Relaxed crystal structures

RbBr4 (P1), relaxed in r2SCAN+rVV10:
{"group": "P1", "cell": {"a": 5.581, "b": 7.263, "c": 9.128, "alpha": 95.96, "beta": 94.38, "gamma": 101.38}, "sites": [["Rb", "1a", 0, 0, 0], ["Rb", "1a", 0.4358, 0.5675, 0.4905], ["Br", "1a", -0.0066, 0.8199, 0.343], ["Br", "1a", 0.2197, 0.5955, 0.1271], ["Br", "1a", 0.4092, 0.0744, 0.3312], ["Br", "1a", 0.4434, 0.4387, 0.9584], ["Br", "1a", 0.4656, 0.9386, 0.7692], ["Br", "1a", 0.7329, 0.2633, 0.7349], ["Br", "1a", 0.7919, 0.2955, 0.2956], ["Br", "1a", 0.9697, 0.5945, 0.7123]]}

RbSnCl3 (R3c), relaxed in r2SCAN+rVV10:
{"group": "R3c", "cell": {"a": 8.154, "c": 16.529}, "sites": [["Rb", "6a", 0, 0, 0], ["Sn", "6a", 0, 0, 0.2556], ["Cl", "18b", 0.0975, 0.3945, 0.331]]}

RbBaAg2Te4 (I4mm), relaxed in r2SCAN+rVV10:
{"group": "I4mm", "cell": {"a": 4.543, "c": 24.607}, "sites": [["Rb", "2a", 0, 0, 0], ["Ag", "4b", 0, 0.5, 0.1351], ["Ba", "2a", 0, 0, 0.7635], ["Te", "2a", 0, 0, 0.2114], ["Te", "2a", 0, 0, 0.5671], ["Te", "4b", 0, 0.5, 0.3768]]}

RbAlBr6 (P1), relaxed in r2SCAN+rVV10:
{"group": "P1", "cell": {"a": 5.622, "b": 6.75, "c": 8.193, "alpha": 92.56, "beta": 73.79, "gamma": 69.39}, "sites": [["Rb", "1a", 0, 0, 0], ["Al", "1a", 0.0102, 0.138, 0.4947], ["Br", "1a", 0.1129, 0.3282, 0.6892], ["Br", "1a", 0.1332, 0.4884, 0.1393], ["Br", "1a", 0.3958, 0.9411, 0.271], ["Br", "1a", 0.537, 0.4733, 0.9317], ["Br", "1a", 0.8364, 0.9039, 0.6281], ["Br", "1a", 0.7027, 0.3817, 0.3883]]}
